Relaxed structures from a DFT study of the reaction SiH2Cl* → SiH2* + Cl* (decomposition of an adsorbed fragment; the group's Cl moves to a surface Si atom that is three or more bonds from its site, and its Si atom bonds to a surface Si atom that is bonded to its site) at two neighbouring rebonded atoms at a step's foot (Si-SiH2Cl and Si-Cl) on otherwise clean Si(001)-2×1 with rebonded SB steps

They can include metastable forms and reference structures, such as a clean host or a free molecule. Learned potentials proposed many of the starting structures, and made any amorphous part.

A slab (Cl2H66Si205), relaxed in r2SCAN+rVV10 with the first 128 atoms held:
273
Lattice="15.3748 0 0 0 30.7495 0 0 0 25" pbc="T T F"
H 1.922 0.789 6
H 5.766 0.789 6
H 9.609 0.789 6
H 13.453 0.789 6
H 1.922 3.055 6
H 5.766 3.055 6
H 9.609 3.055 6
H 13.453 3.055 6
H 1.922 4.633 6
H 5.766 4.633 6
H 9.609 4.633 6
H 13.453 4.633 6
H 1.922 6.899 6
H 5.766 6.899 6
H 9.609 6.899 6
H 13.453 6.899 6
H 1.922 8.476 6
H 5.766 8.476 6
H 9.609 8.476 6
H 13.453 8.476 6
H 1.922 10.742 6
H 5.766 10.742 6
H 9.609 10.742 6
H 13.453 10.742 6
H 1.922 12.32 6
H 5.766 12.32 6
H 9.609 12.32 6
H 13.453 12.32 6
H 1.922 14.586 6
H 5.766 14.586 6
H 9.609 14.586 6
H 13.453 14.586 6
H 1.922 16.164 6
H 5.766 16.164 6
H 9.609 16.164 6
H 13.453 16.164 6
H 1.922 18.43 6
H 5.766 18.43 6
H 9.609 18.43 6
H 13.453 18.43 6
H 1.922 20.007 6
H 5.766 20.007 6
H 9.609 20.007 6
H 13.453 20.007 6
H 1.922 22.273 6
H 5.766 22.273 6
H 9.609 22.273 6
H 13.453 22.273 6
H 1.922 23.851 6
H 5.766 23.851 6
H 9.609 23.851 6
H 13.453 23.851 6
H 1.922 26.117 6
H 5.766 26.117 6
H 9.609 26.117 6
H 13.453 26.117 6
H 1.922 27.695 6
H 5.766 27.695 6
H 9.609 27.695 6
H 13.453 27.695 6
H 1.922 29.961 6
H 5.766 29.961 6
H 9.609 29.961 6
H 13.453 29.961 6
Si 1.922 1.922 6.968
Si 5.766 1.922 6.968
Si 9.609 1.922 6.968
Si 13.453 1.922 6.968
Si 1.922 5.766 6.968
Si 5.766 5.766 6.968
Si 9.609 5.766 6.968
Si 13.453 5.766 6.968
Si 1.922 9.609 6.968
Si 5.766 9.609 6.968
Si 9.609 9.609 6.968
Si 13.453 9.609 6.968
Si 1.922 13.453 6.968
Si 5.766 13.453 6.968
Si 9.609 13.453 6.968
Si 13.453 13.453 6.968
Si 1.922 17.297 6.968
Si 5.766 17.297 6.968
Si 9.609 17.297 6.968
Si 13.453 17.297 6.968
Si 1.922 21.14 6.968
Si 5.766 21.14 6.968
Si 9.609 21.14 6.968
Si 13.453 21.14 6.968
Si 1.922 24.984 6.968
Si 5.766 24.984 6.968
Si 9.609 24.984 6.968
Si 13.453 24.984 6.968
Si 1.922 28.828 6.968
Si 5.766 28.828 6.968
Si 9.609 28.828 6.968
Si 13.453 28.828 6.968
Si 0 1.922 8.327
Si 3.844 1.922 8.327
Si 7.687 1.922 8.327
Si 11.531 1.922 8.327
Si 0 5.766 8.327
Si 3.844 5.766 8.327
Si 7.687 5.766 8.327
Si 11.531 5.766 8.327
Si 0 9.609 8.327
Si 3.844 9.609 8.327
Si 7.687 9.609 8.327
Si 11.531 9.609 8.327
Si 0 13.453 8.327
Si 3.844 13.453 8.327
Si 7.687 13.453 8.327
Si 11.531 13.453 8.327
Si 0 17.297 8.327
Si 3.844 17.297 8.327
Si 7.687 17.297 8.327
Si 11.531 17.297 8.327
Si 0 21.14 8.327
Si 3.844 21.14 8.327
Si 7.687 21.14 8.327
Si 11.531 21.14 8.327
Si 0 24.984 8.327
Si 3.844 24.984 8.327
Si 7.687 24.984 8.327
Si 11.531 24.984 8.327
Si 0 28.828 8.327
Si 3.844 28.828 8.327
Si 7.687 28.828 8.327
Si 11.531 28.828 8.327
Si 3.843 3.832 9.615
Si 11.532 3.832 9.616
Si 0.001 3.853 9.616
Si 7.688 3.851 9.615
Si 3.896 11.526 9.636
Si 7.676 11.525 9.628
Si 11.523 11.526 9.635
Si 15.354 11.525 9.62
Si 3.828 26.907 9.617
Si 7.637 26.922 9.617
Si 11.517 26.906 9.619
Si 15.326 26.923 9.618
Si 3.864 15.378 9.679
Si 7.661 15.375 9.683
Si 11.539 15.375 9.687
Si 15.351 15.374 9.682
Si 3.876 19.219 9.71
Si 7.66 19.222 9.715
Si 11.573 19.223 9.703
Si 15.354 19.223 9.712
Si 0 23.062 9.671
Si 3.886 23.065 9.665
Si 7.684 23.062 9.672
Si 11.58 23.066 9.664
Si 3.817 7.689 9.768
Si 7.681 7.702 9.771
Si 11.548 7.69 9.77
Si 15.371 7.71 9.782
Si 0.004 30.736 9.792
Si 3.847 30.723 9.784
Si 7.69 30.735 9.793
Si 11.533 30.723 9.784
Si 1.922 3.837 10.941
Si 5.765 3.828 10.937
Si 9.611 3.827 10.938
Si 13.454 3.842 10.94
Si 1.932 11.476 10.861
Si 9.586 11.476 10.931
Si 9.641 23.084 10.946
Si 1.887 26.934 10.887
Si 9.572 26.937 10.885
Si 5.808 11.557 11.018
Si 13.44 11.574 10.963
Si 1.923 15.352 10.976
Si 9.595 15.351 10.995
Si 1.93 19.21 11.016
Si 9.627 19.237 10.997
Si 1.949 23.071 10.957
Si 5.725 26.867 10.97
Si 13.415 26.869 10.971
Si 5.76 15.41 11.098
Si 13.443 15.415 11.094
Si 5.786 23.032 11.074
Si 13.481 23.034 11.075
Si 1.906 7.723 11.228
Si 5.729 7.698 11.176
Si 9.63 7.678 11.174
Si 13.457 7.745 11.231
Si 5.762 19.23 11.183
Si 13.461 19.239 11.172
Si 1.932 30.695 11.227
Si 5.764 30.681 11.227
Si 9.619 30.695 11.227
Si 13.452 30.687 11.225
Si 1.926 13.361 12.185
Si 1.918 25.038 12.206
Si 9.612 25.043 12.206
Si 9.557 13.378 12.269
Si 1.932 17.256 12.329
Si 9.614 17.296 12.307
Si 1.948 21.169 12.304
Si 9.646 21.191 12.297
Si 5.862 5.668 12.444
Si 9.503 5.66 12.449
Si 5.781 13.464 12.415
Si 13.42 13.45 12.375
Si 5.792 24.986 12.357
Si 13.483 24.988 12.356
Si 2.03 2.002 12.459
Si 5.664 1.993 12.457
Si 9.717 1.999 12.462
Si 13.351 2 12.455
Si 1.811 5.669 12.462
Si 13.557 5.68 12.46
Si 5.727 9.717 12.485
Si 9.601 9.693 12.463
Si 1.89 9.801 12.501
Si 13.456 9.832 12.528
Si 13.473 17.289 12.549
Si 1.844 28.636 12.54
Si 9.53 28.638 12.536
Si 5.785 17.281 12.573
Si 5.759 21.196 12.557
Si 13.454 21.196 12.557
Si 5.873 28.623 12.553
Si 13.562 28.629 12.553
Si 0.002 2.897 13.194
Si 7.688 2.9 13.19
Si 3.84 4.774 13.191
Si 11.531 4.779 13.194
Si 3.851 27.73 13.347
Si 11.542 27.739 13.342
Si 3.786 13.034 13.588
Si 11.46 13.036 13.64
Si 0.044 13.066 13.569
Si 3.804 25.278 13.575
Si 11.498 25.294 13.573
Si 0.043 25.481 13.615
Si 7.725 25.508 13.609
Si 3.816 10.519 13.7
Si 11.481 10.5 13.701
Si 0.003 10.595 13.71
Si 7.669 9.749 13.778
Si 7.732 13.48 13.76
Si 0.111 17.172 13.827
Si 3.758 17.163 13.828
Si 7.82 17.283 13.831
Si 11.455 17.256 13.799
Si 0.116 21.278 13.788
Si 7.805 21.343 13.767
Si 3.74 21.38 13.829
Si 11.438 21.433 13.819
Si 3.848 2.546 13.906
Si 11.536 2.55 13.905
Si 7.681 5.136 13.898
Si 15.371 5.125 13.91
Si 0.032 27.982 13.987
Si 7.72 27.995 13.99
Si 0.959 23.465 14.422
Si 8.661 23.511 14.411
Si 10.562 15.117 14.491
Si 0.754 15.035 14.746
Si 3.044 15.026 14.714
Si 3.062 19.264 14.725
Si 10.737 19.337 14.711
Si 0.793 19.235 14.822
Si 8.468 19.334 14.83
Si 3.186 23.431 15.049
Si 8.353 15.337 15.083
Si 10.89 23.465 15.068
Si 7.693 11.605 15.17
Cl 11.502 9.739 15.634
Cl 3.788 9.787 15.645
H 8.904 11.619 16.034
H 6.478 11.667 16.029
